Relaxed structures from a DFT study of interstitial B at the (211) twin boundary in θ-CuAl2

They can include metastable forms and reference structures, such as a clean host or a free molecule. Learned potentials proposed many of the starting structures, and made any amorphous part.

A periodic cell (Al96BCu48), relaxed in r2SCAN with the first 24 atoms held:
145
Lattice="6.8402 -4.8015 0 1.689 9.603 0 0 0 28.1067" pbc="T T T"
Cu 1.464 2.077 0.713
Cu 2.308 6.878 0.713
Al 4.456 -0.753 1.02
Al 5.3 4.048 1.02
Al 5.98 -3.622 1.318
Al 6.825 1.18 1.318
Al 1.536 -0.371 1.495
Al 2.381 4.43 1.495
Al 3.8 1.877 1.702
Al 4.644 6.678 1.702
Cu 6.787 -1.255 1.821
Cu 7.631 3.546 1.821
Cu 1.587 2.341 26.371
Cu 2.431 7.142 26.371
Al 5.429 0.671 26.752
Al 6.273 5.473 26.752
Al 0.71 0.084 27.033
Al 1.554 4.885 27.033
Al 2.979 -1.721 27.088
Al 3.823 3.08 27.088
Al 6.177 -1.979 27.387
Al 7.022 2.823 27.387
Cu 3.087 0.707 27.653
Cu 3.932 5.509 27.653
Cu 5.322 0.276 3.054
Cu 6.168 5.077 3.054
Al 1.444 2.024 3.254
Al 2.289 6.824 3.26
Al 5.305 -2.211 3.704
Al 2.999 -0.612 3.669
Al 6.148 2.59 3.703
Al 3.845 4.191 3.672
Al 7.63 -0.123 4.006
Al 8.476 4.681 4.006
Cu 3.796 1.715 4.236
Cu 4.642 6.521 4.232
Cu 2.28 3.158 5.386
Cu 3.128 7.964 5.395
Al 5.285 0.155 5.597
Al 6.131 4.971 5.596
Al 6.783 -2.502 5.925
Al 7.635 2.297 5.922
Al 2.293 0.693 6.049
Al 3.138 5.494 6.04
Al 3.796 -1.963 6.346
Al 4.641 2.85 6.331
Cu 7.63 -0.185 6.552
Cu 8.471 4.625 6.551
Cu 5.284 -3.525 7.728
Cu 6.128 1.282 7.705
Al 2.262 3.052 7.938
Al 3.108 7.856 7.942
Al 6.113 -1.195 8.343
Al 3.785 0.401 8.261
Al 6.961 3.604 8.347
Al 4.619 5.222 8.265
Al 0.777 0.916 8.702
Al 1.623 5.729 8.681
Cu 4.616 2.76 8.846
Cu 3.774 -2.061 8.889
Cu 2.244 -0.641 10.07
Cu 3.105 4.188 10.071
Al 6.087 1.213 10.234
Al 5.268 -3.584 10.27
Al 0.751 3.295 10.546
Al 3.08 1.696 10.571
Al 1.603 8.109 10.566
Al 3.954 6.521 10.699
Al 4.597 -0.904 11.014
Al 5.455 3.912 10.986
Cu 1.572 5.638 11.242
Cu 0.78 0.824 11.287
Cu 6.064 -2.463 12.371
Cu 6.875 2.351 12.352
Al 3.1 4.229 12.563
Al 2.228 -0.769 12.67
Al 4.608 1.519 12.733
Al 6.895 -0.164 12.925
Al 7.69 4.616 12.92
Al 5.463 6.401 12.956
Al 1.47 1.883 13.4
Al 2.288 6.732 13.373
Cu 4.563 -0.812 13.584
Cu 5.297 3.942 13.602
B 3.43 2.754 14.12
Cu 6.36 -1.95 14.796
Cu 7.132 2.849 14.804
Al 3.304 0.75 15.029
Al 4.127 5.618 15.132
Al 2.634 8.509 15.328
Al 1.836 3.673 15.412
Al 6.271 0.47 15.53
Al 7.101 5.261 15.553
Al 3.973 -1.861 15.778
Al 4.794 2.987 15.865
Cu 1.822 6.139 15.908
Cu 0.953 1.323 15.957
Cu 2.439 -0.191 17.117
Cu 3.255 4.632 17.205
Al 6.295 -1.952 17.354
Al 7.164 2.853 17.359
Al 4.751 0.664 17.721
Al 5.59 5.463 17.737
Al 2.404 2.292 17.826
Al 3.275 7.108 17.785
Al 0.113 0.186 18.098
Al 0.94 4.988 18.091
Cu 3.935 -1.661 18.304
Cu 4.763 3.135 18.33
Cu 5.424 -3.125 19.485
Cu 6.278 1.683 19.473
Al 2.426 -0.147 19.687
Al 3.265 4.668 19.72
Al 0.915 2.523 20.018
Al 1.769 7.325 20.011
Al 5.416 -0.653 20.127
Al 6.258 4.146 20.14
Al 3.915 1.975 20.428
Al 4.762 6.787 20.42
Cu 0.082 0.192 20.638
Cu 0.916 4.996 20.647
Cu 2.414 3.51 21.813
Cu 3.264 8.312 21.81
Al 5.42 -3.078 22.038
Al 6.264 1.725 22.039
Al 3.919 -0.45 22.363
Al 1.588 1.18 22.423
Al 4.759 4.35 22.37
Al 2.43 5.984 22.424
Al 6.906 -0.947 22.766
Al 7.755 3.851 22.762
Cu 3.921 2.018 22.972
Cu 4.764 6.821 22.97
Cu 5.406 0.568 24.178
Cu 6.252 5.37 24.175
Al 2.418 3.527 24.34
Al 3.262 8.328 24.34
Al 6.897 -3.372 24.614
Al 7.741 1.429 24.613
Al 4.531 -1.763 24.823
Al 5.375 3.038 24.825
Al 3.078 0.826 25.089
Al 3.922 5.627 25.089
Cu 6.908 -0.894 25.317
Cu 7.753 3.907 25.315

A periodic cell (Al96BCu48), relaxed in r2SCAN with the first 24 atoms held:
145
Lattice="6.8402 -4.8015 0 1.689 9.603 0 0 0 28.1067" pbc="T T T"
Cu 1.464 2.077 0.713
Cu 2.308 6.878 0.713
Al 4.456 -0.753 1.02
Al 5.3 4.048 1.02
Al 5.98 -3.622 1.318
Al 6.825 1.18 1.318
Al 1.536 -0.371 1.495
Al 2.381 4.43 1.495
Al 3.8 1.877 1.702
Al 4.644 6.678 1.702
Cu 6.787 -1.255 1.821
Cu 7.631 3.546 1.821
Cu 1.587 2.341 26.371
Cu 2.431 7.142 26.371
Al 5.429 0.671 26.752
Al 6.273 5.473 26.752
Al 0.71 0.084 27.033
Al 1.554 4.885 27.033
Al 2.979 -1.721 27.088
Al 3.823 3.08 27.088
Al 6.177 -1.979 27.387
Al 7.022 2.823 27.387
Cu 3.087 0.707 27.653
Cu 3.932 5.509 27.653
Cu 5.331 0.28 3.056
Cu 6.174 5.083 3.057
Al 1.456 2.037 3.256
Al 2.3 6.838 3.26
Al 5.316 -2.204 3.712
Al 3.009 -0.598 3.667
Al 6.159 2.597 3.704
Al 3.854 4.204 3.663
Al 7.645 -0.113 4.004
Al 8.487 4.691 4
Cu 3.811 1.732 4.232
Cu 4.654 6.532 4.235
Cu 2.304 3.179 5.388
Cu 3.15 7.982 5.393
Al 5.307 0.184 5.597
Al 6.152 4.987 5.604
Al 6.814 -2.478 5.919
Al 7.659 2.32 5.914
Al 2.31 0.714 6.04
Al 3.171 5.511 6.048
Al 3.823 -1.933 6.338
Al 4.662 2.868 6.339
Cu 8.495 4.649 6.544
Cu 0.824 4.642 6.553
Cu 5.321 -3.491 7.722
Cu 6.158 1.303 7.692
Al 2.317 3.083 7.945
Al 3.142 7.894 7.935
Al 6.173 -1.186 8.342
Al 3.786 0.454 8.251
Al 6.997 3.633 8.331
Al 4.665 5.232 8.278
Al 0.828 0.942 8.689
Al 1.723 5.736 8.665
Cu 3.803 -2.027 8.869
Cu 4.661 2.766 8.882
Cu 2.31 -0.61 10.072
Al 6.241 1.211 10.126
Cu 3.181 4.179 10.12
Al 5.355 -3.583 10.241
Al 0.884 3.277 10.546
Al 1.632 8.111 10.55
Al 4.033 6.536 10.747
Al 3.294 1.679 10.808
Al 4.664 -1.016 10.958
Al 5.491 4.022 11.008
Cu 1.66 5.684 11.223
Cu 0.869 0.807 11.285
B 5.087 0.85 11.877
Cu 6.166 -2.456 12.308
Cu 6.743 2.319 12.318
Al 2.188 -0.799 12.71
Al 3.063 4.27 12.7
Al 6.958 -0.165 12.912
Al 7.77 4.617 12.919
Al 5.606 6.611 13.061
Al 1.522 1.986 13.375
Al 4.408 2.069 13.387
Al 2.164 6.761 13.382
Cu 4.565 -0.552 13.521
Cu 5.409 4.236 13.626
Cu 6.193 -1.953 14.727
Cu 7.018 2.81 14.779
Al 4.029 5.682 15.094
Al 3.173 0.782 15.179
Al 1.65 3.716 15.428
Al 2.517 8.495 15.378
Al 6.984 5.279 15.517
Al 6.149 0.47 15.551
Al 3.873 -1.783 15.745
Cu 0.854 1.343 15.889
Al 4.745 3.053 15.864
Cu 1.715 6.158 15.934
Cu 3.196 4.593 17.141
Cu 2.328 -0.232 17.159
Al 6.211 -1.963 17.312
Al 7.071 2.836 17.363
Al 4.682 0.638 17.74
Al 5.536 5.437 17.729
Al 2.354 2.267 17.776
Al 3.204 7.066 17.794
Al 0.03 0.172 18.073
Al 0.882 4.96 18.085
Cu 3.874 -1.695 18.304
Cu 4.713 3.115 18.341
Cu 5.392 -3.144 19.469
Cu 6.23 1.646 19.484
Al 2.379 -0.161 19.69
Al 3.223 4.645 19.694
Al 0.889 2.494 20.011
Al 1.725 7.295 20.022
Al 5.377 -0.687 20.118
Al 6.227 4.121 20.126
Al 3.877 1.951 20.431
Al 4.73 6.76 20.422
Cu 0.041 0.17 20.635
Cu 0.887 4.964 20.639
Cu 2.393 3.491 21.808
Cu 3.237 8.292 21.806
Al 5.4 -3.094 22.031
Al 6.244 1.707 22.035
Al 3.895 -0.464 22.365
Al 1.566 1.162 22.414
Al 4.739 4.336 22.366
Al 2.407 5.965 22.419
Al 6.892 -0.969 22.767
Al 7.734 3.835 22.763
Cu 3.904 2.005 22.975
Cu 4.749 6.805 22.968
Cu 5.397 0.556 24.174
Cu 6.239 5.359 24.175
Al 2.406 3.519 24.336
Al 3.25 8.32 24.334
Al 6.89 -3.379 24.612
Al 7.735 1.421 24.614
Al 4.523 -1.773 24.818
Al 5.369 3.028 24.823
Al 3.068 0.814 25.091
Al 3.912 5.618 25.091
Cu 6.902 -0.9 25.317
Cu 7.747 3.903 25.316

A periodic cell (Al96BCu48), relaxed in r2SCAN with the first 24 atoms held:
145
Lattice="6.8402 -4.8015 0 1.689 9.603 0 0 0 28.1067" pbc="T T T"
Cu 1.464 2.077 0.713
Cu 2.308 6.878 0.713
Al 4.456 -0.753 1.02
Al 5.3 4.048 1.02
Al 5.98 -3.622 1.318
Al 6.825 1.18 1.318
Al 1.536 -0.371 1.495
Al 2.381 4.43 1.495
Al 3.8 1.877 1.702
Al 4.644 6.678 1.702
Cu 6.787 -1.255 1.821
Cu 7.631 3.546 1.821
Cu 1.587 2.341 26.371
Cu 2.431 7.142 26.371
Al 5.429 0.671 26.752
Al 6.273 5.473 26.752
Al 0.71 0.084 27.033
Al 1.554 4.885 27.033
Al 2.979 -1.721 27.088
Al 3.823 3.08 27.088
Al 6.177 -1.979 27.387
Al 7.022 2.823 27.387
Cu 3.087 0.707 27.653
Cu 3.932 5.509 27.653
Cu 5.324 0.283 3.059
Cu 6.167 5.083 3.051
Al 1.453 2.035 3.26
Al 2.291 6.833 3.256
Al 5.305 -2.205 3.704
Al 3.002 -0.597 3.671
Al 6.152 2.598 3.704
Al 3.845 4.201 3.673
Al 7.634 -0.114 4.011
Al 8.48 4.694 3.995
Cu 3.805 1.733 4.243
Cu 4.64 6.528 4.234
Cu 2.294 3.177 5.401
Cu 3.131 7.977 5.39
Al 5.296 0.19 5.611
Al 6.134 4.977 5.589
Al 6.799 -2.475 5.92
Al 7.634 2.317 5.926
Al 2.306 0.712 6.058
Al 3.15 5.508 6.062
Al 3.807 -1.929 6.321
Al 4.65 2.862 6.366
Cu 8.477 4.649 6.532
Cu 7.639 -0.154 6.556
Cu 5.286 -3.495 7.695
Cu 6.144 1.311 7.736
Al 3.11 7.878 7.92
Al 2.298 3.101 7.957
Al 6.131 -1.172 8.337
Al 3.8 0.459 8.298
Al 6.961 3.642 8.322
Al 4.635 5.228 8.292
Al 0.797 0.97 8.648
Al 1.654 5.737 8.7
Cu 3.774 -2.028 8.848
Cu 4.639 2.769 8.937
Cu 2.264 -0.583 10.014
Al 5.266 -3.531 10.226
Cu 3.153 4.179 10.158
Al 6.162 1.234 10.271
Al 0.84 3.349 10.542
Al 1.646 8.158 10.501
Al 4.032 6.547 10.709
Al 3.222 1.696 10.835
Al 4.645 -0.852 10.941
Al 5.48 3.981 11.049
Cu 0.744 0.878 11.179
Cu 1.679 5.704 11.248
Cu 6.117 -2.346 12.285
Cu 7.003 2.478 12.274
Al 2.115 -0.905 12.55
Al 3.108 4.197 12.753
Al 7.001 -0.108 12.945
B 3.263 0.856 12.893
Al 7.853 4.712 12.971
Al 5.587 6.55 13.005
Al 5.014 1.861 13.328
Al 1.455 1.972 13.35
Al 2.267 6.714 13.43
Cu 4.56 -0.677 13.549
Cu 5.469 4.216 13.624
Cu 6.233 -1.976 14.748
Cu 7.071 2.792 14.78
Al 3.274 0.919 15.127
Al 4.106 5.663 15.126
Al 1.769 3.705 15.333
Al 2.548 8.493 15.383
Al 6.22 0.431 15.578
Al 7.013 5.261 15.552
Al 3.912 -1.774 15.765
Al 4.768 3.053 15.833
Cu 0.905 1.341 15.88
Cu 1.763 6.141 15.93
Cu 2.383 -0.207 17.104
Cu 3.216 4.596 17.154
Al 6.245 -1.98 17.323
Al 7.1 2.832 17.357
Al 5.548 5.448 17.743
Al 4.706 0.645 17.75
Al 2.384 2.274 17.772
Al 3.236 7.084 17.787
Al 0.07 0.168 18.065
Al 0.905 4.953 18.085
Cu 3.9 -1.683 18.298
Cu 4.741 3.115 18.324
Cu 5.411 -3.145 19.471
Cu 6.255 1.656 19.488
Al 2.398 -0.162 19.673
Al 3.25 4.65 19.697
Al 0.907 2.496 20.005
Al 1.755 7.299 20.009
Al 5.397 -0.681 20.12
Al 6.243 4.123 20.125
Al 3.896 1.951 20.423
Al 4.749 6.768 20.418
Cu 0.062 0.168 20.625
Cu 0.906 4.968 20.636
Cu 2.408 3.49 21.802
Cu 3.255 8.297 21.803
Al 5.412 -3.096 22.029
Al 6.256 1.705 22.038
Al 3.913 -0.464 22.359
Al 1.577 1.163 22.414
Al 4.754 4.337 22.365
Al 2.424 5.966 22.415
Al 6.901 -0.967 22.763
Al 7.748 3.834 22.761
Cu 3.914 2.005 22.97
Cu 4.76 6.807 22.968
Cu 5.403 0.556 24.175
Cu 6.248 5.359 24.174
Al 2.412 3.518 24.334
Al 3.259 8.322 24.334
Al 6.897 -3.379 24.608
Al 7.742 1.42 24.609
Al 4.528 -1.773 24.818
Al 5.374 3.028 24.82
Al 3.074 0.818 25.09
Al 3.918 5.623 25.088
Cu 6.906 -0.9 25.316
Cu 7.752 3.901 25.315

A periodic cell (Al96BCu48), relaxed in r2SCAN with the first 24 atoms held:
145
Lattice="6.8402 -4.8015 0 1.689 9.603 0 0 0 28.1067" pbc="T T T"
Cu 1.464 2.077 0.713
Cu 2.308 6.878 0.713
Al 4.456 -0.753 1.02
Al 5.3 4.048 1.02
Al 5.98 -3.622 1.318
Al 6.825 1.18 1.318
Al 1.536 -0.371 1.495
Al 2.381 4.43 1.495
Al 3.8 1.877 1.702
Al 4.644 6.678 1.702
Cu 6.787 -1.255 1.821
Cu 7.631 3.546 1.821
Cu 1.587 2.341 26.371
Cu 2.431 7.142 26.371
Al 5.429 0.671 26.752
Al 6.273 5.473 26.752
Al 0.71 0.084 27.033
Al 1.554 4.885 27.033
Al 2.979 -1.721 27.088
Al 3.823 3.08 27.088
Al 6.177 -1.979 27.387
Al 7.022 2.823 27.387
Cu 3.087 0.707 27.653
Cu 3.932 5.509 27.653
Cu 6.171 5.11 3.05
Cu 5.327 0.307 3.057
Al 1.462 2.071 3.267
Al 2.304 6.872 3.262
Al 5.314 -2.176 3.704
Al 3.01 -0.546 3.671
Al 6.155 2.628 3.702
Al 3.854 4.255 3.676
Al 7.638 -0.073 3.997
Al 8.481 4.732 3.994
Cu 3.81 1.786 4.24
Cu 4.652 6.584 4.23
Cu 2.305 3.258 5.399
Cu 3.146 8.048 5.392
Al 5.315 0.271 5.618
Al 6.151 5.064 5.599
Al 6.815 -2.382 5.915
Al 7.647 2.421 5.92
Al 2.314 0.789 6.046
Al 3.17 5.59 6.059
Al 3.814 -1.851 6.325
Al 4.661 2.953 6.346
Cu 7.663 -0.045 6.549
Cu 8.493 4.738 6.536
Cu 5.308 -3.375 7.698
Cu 6.172 1.438 7.73
Al 3.155 8.004 7.938
Al 2.321 3.239 7.962
Al 6.152 -1.044 8.312
Al 3.828 0.588 8.26
Al 6.982 3.763 8.339
Al 4.659 5.375 8.296
Al 0.831 1.091 8.599
Al 1.675 5.883 8.713
Cu 3.816 -1.896 8.872
Cu 4.648 2.911 8.901
Cu 2.338 -0.433 10.047
Cu 3.177 4.369 10.141
Al 5.309 -3.424 10.234
Al 6.2 1.439 10.271
Al 0.833 3.565 10.533
Al 1.666 8.321 10.515
Al 3.221 1.886 10.755
Al 4.081 6.691 10.764
Al 4.778 -0.697 10.912
Al 5.505 4.087 11.041
Cu 0.819 1.083 11.079
Cu 1.721 5.857 11.321
Cu 6.161 -2.211 12.259
Cu 7.009 2.586 12.329
Al 2.562 -0.535 12.46
Al 3.123 4.2 12.725
Al 7.821 4.904 12.907
Al 7.113 0.057 13.095
Al 4.763 1.756 13.084
Al 5.608 6.584 13.085
Al 1.472 1.937 13.288
Al 2.457 7.123 13.379
Cu 4.729 -0.673 13.583
Cu 5.473 4.128 13.622
B 1.166 -0.216 14.008
Cu 6.17 -2.196 14.752
Cu 6.921 2.535 14.784
Al 3.172 0.61 15.04
Al 4.027 5.552 15.084
Al 1.68 3.485 15.391
Al 6.096 0.23 15.612
Al 6.856 5.092 15.552
Al 3.886 -1.917 15.797
Cu 0.839 1.083 15.821
Al 4.642 2.848 15.769
Al 2.307 8.24 15.757
Cu 1.665 5.902 15.863
Cu 3.167 4.422 17.122
Cu 2.357 -0.379 17.185
Al 6.21 -2.191 17.308
Al 6.997 2.631 17.346
Al 4.648 0.497 17.775
Al 2.336 2.089 17.758
Al 5.491 5.294 17.771
Al 3.223 6.86 17.852
Al 0.86 4.764 18.091
Al 1.7 9.579 18.11
Cu 3.883 -1.837 18.342
Cu 4.688 2.965 18.318
Cu 5.391 -3.298 19.479
Cu 6.219 1.509 19.484
Al 2.382 -0.291 19.709
Al 3.217 4.51 19.685
Al 0.888 2.369 20.002
Al 1.717 7.173 20.017
Al 5.373 -0.826 20.143
Al 6.208 3.979 20.133
Al 3.87 1.833 20.44
Al 4.722 6.622 20.443
Cu 0.037 0.045 20.65
Cu 0.878 4.842 20.639
Cu 2.384 3.386 21.808
Cu 3.227 8.185 21.809
Al 5.396 -3.189 22.032
Al 6.237 1.613 22.028
Al 3.888 -0.539 22.369
Al 1.56 1.063 22.427
Al 4.731 4.264 22.373
Al 2.403 5.861 22.423
Al 6.879 -1.055 22.772
Al 7.722 3.749 22.778
Cu 3.9 1.932 22.977
Cu 4.744 6.734 22.977
Cu 5.391 0.503 24.176
Cu 6.234 5.306 24.182
Al 2.411 3.478 24.327
Al 3.253 8.282 24.326
Al 6.887 -3.411 24.618
Al 7.733 1.392 24.614
Al 4.518 -1.819 24.822
Al 5.364 2.981 24.821
Al 3.061 0.779 25.1
Al 3.905 5.582 25.101
Cu 6.903 -0.923 25.313
Cu 7.747 3.876 25.315

A periodic cell (Al96BCu48), relaxed in r2SCAN with the first 24 atoms held:
145
Lattice="6.8402 -4.8015 0 1.689 9.603 0 0 0 28.1067" pbc="T T T"
Cu 1.464 2.077 0.713
Cu 2.308 6.878 0.713
Al 4.456 -0.753 1.02
Al 5.3 4.048 1.02
Al 5.98 -3.622 1.318
Al 6.825 1.18 1.318
Al 1.536 -0.371 1.495
Al 2.381 4.43 1.495
Al 3.8 1.877 1.702
Al 4.644 6.678 1.702
Cu 6.787 -1.255 1.821
Cu 7.631 3.546 1.821
Cu 1.587 2.341 26.371
Cu 2.431 7.142 26.371
Al 5.429 0.671 26.752
Al 6.273 5.473 26.752
Al 0.71 0.084 27.033
Al 1.554 4.885 27.033
Al 2.979 -1.721 27.088
Al 3.823 3.08 27.088
Al 6.177 -1.979 27.387
Al 7.022 2.823 27.387
Cu 3.087 0.707 27.653
Cu 3.932 5.509 27.653
Cu 6.168 5.099 3.05
Cu 5.325 0.299 3.057
Al 1.454 2.061 3.262
Al 2.3 6.855 3.259
Al 5.309 -2.187 3.698
Al 3.006 -0.566 3.669
Al 6.15 2.617 3.703
Al 3.848 4.236 3.673
Al 7.633 -0.086 4
Al 8.478 4.718 3.992
Cu 3.801 1.765 4.236
Cu 4.65 6.565 4.233
Cu 2.293 3.228 5.401
Cu 3.136 8.024 5.386
Al 5.294 0.237 5.611
Al 6.139 5.038 5.597
Al 6.799 -2.412 5.917
Al 7.642 2.38 5.918
Al 2.306 0.759 6.046
Al 3.147 5.563 6.046
Al 3.795 -1.878 6.336
Al 4.643 2.926 6.342
Cu 8.488 4.718 6.524
Cu 7.641 -0.088 6.553
Cu 5.288 -3.413 7.696
Cu 6.127 1.383 7.719
Al 3.124 7.985 7.937
Al 2.278 3.187 7.963
Al 6.117 -1.077 8.327
Al 3.78 0.551 8.284
Al 6.967 3.7 8.277
Al 4.615 5.351 8.275
Al 0.8 1.045 8.662
Al 1.623 5.856 8.689
Cu 3.759 -1.919 8.888
Cu 4.622 2.882 8.887
Al 5.28 -3.355 10.139
Cu 2.276 -0.446 10.093
Cu 3.093 4.341 10.112
Al 6.133 1.399 10.283
Al 1.609 8.287 10.465
Al 0.764 3.464 10.557
Al 3.92 6.701 10.727
Al 3.162 1.854 10.755
Al 4.659 -0.716 10.993
Al 5.361 4.018 10.963
Cu 0.732 0.939 11.276
Cu 1.579 5.817 11.28
B 6.993 5.042 11.898
Cu 6.062 -2.359 12.315
Cu 7.019 2.722 12.313
Al 2.366 -0.585 12.624
Al 3.139 4.269 12.693
Al 6.994 -0.036 12.998
Al 4.781 1.801 13.046
Al 5.485 6.612 13.017
Al 1.619 2.114 13.27
Al 2.397 6.857 13.362
Al 8.358 4.759 13.515
Cu 4.636 -0.667 13.592
Cu 5.551 4.223 13.58
Cu 6.205 -2.133 14.761
Cu 7.061 2.697 14.787
Al 3.268 0.788 15.088
Al 4.083 5.591 15.104
Al 1.656 3.574 15.443
Al 6.133 0.349 15.55
Al 2.517 8.275 15.636
Al 6.927 5.148 15.695
Al 3.899 -1.849 15.768
Cu 0.889 1.158 15.794
Al 4.756 2.954 15.757
Cu 1.713 5.987 15.911
Cu 2.383 -0.29 17.142
Cu 3.21 4.477 17.116
Al 6.234 -2.1 17.318
Al 7.072 2.713 17.353
Al 4.697 0.561 17.744
Al 2.367 2.163 17.776
Al 5.491 5.372 17.819
Al 3.229 6.942 17.866
Al 0.062 0.07 18.105
Al 0.887 4.839 18.086
Cu 3.895 -1.759 18.323
Cu 4.726 3.025 18.318
Cu 5.407 -3.221 19.488
Cu 6.245 1.571 19.476
Al 2.4 -0.228 19.695
Al 3.237 4.564 19.686
Al 0.904 2.423 20.005
Al 1.732 7.23 20.033
Al 5.39 -0.759 20.133
Al 6.235 4.04 20.134
Al 3.893 1.887 20.433
Al 4.738 6.69 20.437
Cu 0.055 0.101 20.646
Cu 0.899 4.896 20.635
Cu 2.401 3.433 21.809
Cu 3.246 8.237 21.812
Al 5.409 -3.146 22.036
Al 6.253 1.652 22.03
Al 3.905 -0.505 22.369
Al 1.574 1.108 22.423
Al 4.749 4.296 22.37
Al 2.416 5.908 22.424
Al 6.895 -1.012 22.769
Al 7.737 3.785 22.771
Cu 3.913 1.966 22.973
Cu 4.755 6.767 22.976
Cu 5.399 0.527 24.179
Cu 6.245 5.329 24.177
Al 2.417 3.498 24.333
Al 3.259 8.298 24.334
Al 6.894 -3.398 24.615
Al 7.738 1.406 24.612
Al 4.524 -1.798 24.825
Al 5.371 3.003 24.823
Al 3.068 0.797 25.096
Al 3.914 5.599 25.097
Cu 6.906 -0.913 25.315
Cu 7.75 3.888 25.316

A periodic cell (Al96BCu48), relaxed in r2SCAN with the first 24 atoms held:
145
Lattice="6.8402 -4.8015 0 1.689 9.603 0 0 0 28.1067" pbc="T T T"
Cu 1.464 2.077 0.713
Cu 2.308 6.878 0.713
Al 4.456 -0.753 1.02
Al 5.3 4.048 1.02
Al 5.98 -3.622 1.318
Al 6.825 1.18 1.318
Al 1.536 -0.371 1.495
Al 2.381 4.43 1.495
Al 3.8 1.877 1.702
Al 4.644 6.678 1.702
Cu 6.787 -1.255 1.821
Cu 7.631 3.546 1.821
Cu 1.587 2.341 26.371
Cu 2.431 7.142 26.371
Al 5.429 0.671 26.752
Al 6.273 5.473 26.752
Al 0.71 0.084 27.033
Al 1.554 4.885 27.033
Al 2.979 -1.721 27.088
Al 3.823 3.08 27.088
Al 6.177 -1.979 27.387
Al 7.022 2.823 27.387
Cu 3.087 0.707 27.653
Cu 3.932 5.509 27.653
Cu 5.311 0.28 3.053
Cu 6.155 5.082 3.052
Al 1.435 2.027 3.256
Al 2.28 6.831 3.255
Al 5.287 -2.206 3.7
Al 2.984 -0.601 3.676
Al 6.13 2.598 3.697
Al 3.831 4.2 3.678
Al 7.612 -0.107 4.006
Al 8.456 4.692 4.005
Cu 3.777 1.729 4.229
Cu 4.623 6.532 4.228
Cu 2.251 3.176 5.391
Cu 3.095 7.977 5.39
Al 5.252 0.181 5.599
Al 6.094 4.977 5.595
Al 6.754 -2.483 5.932
Al 7.594 2.319 5.928
Al 2.255 0.709 6.034
Al 3.099 5.511 6.031
Al 3.757 -1.937 6.337
Al 4.597 2.861 6.346
Cu 7.585 -0.156 6.549
Cu 8.43 4.644 6.55
Cu 5.225 -3.497 7.715
Cu 6.072 1.302 7.726
Al 2.214 3.085 7.938
Al 3.063 7.884 7.932
Al 4.563 5.241 8.248
Al 6.061 -1.17 8.344
Al 3.717 0.451 8.266
Al 6.892 3.634 8.328
Al 0.722 0.968 8.677
Al 1.562 5.756 8.691
Cu 3.721 -2.011 8.877
Cu 4.558 2.779 8.896
Cu 2.197 -0.567 10.07
Cu 3.026 4.213 10.072
Al 5.194 -3.542 10.246
Al 6.04 1.242 10.269
Al 1.538 8.112 10.492
Al 0.676 3.334 10.561
Al 3.801 6.558 10.553
Al 3.029 1.757 10.691
Al 4.516 -0.864 11.027
Al 5.363 3.931 11.009
Cu 0.686 0.893 11.225
Cu 1.525 5.654 11.282
Cu 5.926 -2.475 12.447
Cu 6.824 2.349 12.411
Al 2.13 -0.646 12.658
Al 3.009 4.1 12.651
Al 7.652 4.596 12.705
Al 5.244 6.445 12.707
Al 6.758 -0.136 12.859
Al 4.519 1.663 12.923
Al 1.374 1.976 13.353
Al 2.266 6.794 13.369
Cu 4.423 -0.776 13.565
Cu 5.334 4.041 13.556
Cu 6.338 -1.699 14.815
Cu 7.188 3.075 14.877
Al 6.818 5.77 14.904
Al 3.139 0.808 15.05
Al 4.089 5.618 15.024
Al 1.822 3.686 15.374
Al 2.695 8.5 15.408
Al 6.357 0.638 15.533
Al 4.739 2.907 15.733
Al 3.937 -1.673 15.836
Cu 1.882 6.162 15.921
Cu 0.794 1.316 15.956
B 7.644 4.609 16.431
Cu 3.377 4.568 17.117
Cu 2.49 -0.18 17.195
Al 6.344 -1.854 17.376
Al 7.207 2.744 17.414
Al 5.835 5.405 17.54
Al 4.809 0.649 17.733
Al 2.464 2.273 17.767
Al 3.4 7.025 17.794
Al 1.06 4.979 18.097
Al 0.247 0.174 18.206
Cu 4.009 -1.721 18.317
Cu 4.844 3.124 18.308
Cu 5.494 -3.147 19.494
Cu 6.329 1.672 19.5
Al 2.532 -0.172 19.735
Al 3.329 4.63 19.695
Al 0.99 2.511 20.021
Al 1.848 7.298 20.012
Al 5.481 -0.677 20.142
Al 6.294 4.152 20.133
Al 3.97 1.979 20.424
Al 4.819 6.758 20.43
Cu 0.983 4.985 20.639
Cu 0.131 0.176 20.663
Cu 2.462 3.502 21.821
Cu 3.313 8.297 21.816
Al 5.463 -3.085 22.049
Al 6.311 1.718 22.043
Al 3.964 -0.463 22.365
Al 1.628 1.171 22.438
Al 4.801 4.344 22.365
Al 2.472 5.974 22.431
Al 6.95 -0.955 22.764
Al 7.792 3.845 22.767
Cu 3.959 2.012 22.972
Cu 4.802 6.811 22.979
Cu 5.427 0.561 24.175
Cu 6.273 5.36 24.179
Al 2.442 3.518 24.348
Al 3.288 8.318 24.346
Al 6.914 -3.377 24.61
Al 7.759 1.425 24.603
Al 4.549 -1.769 24.834
Al 5.393 3.032 24.833
Al 3.09 0.827 25.089
Al 3.937 5.627 25.093
Cu 6.922 -0.896 25.314
Cu 7.768 3.903 25.315
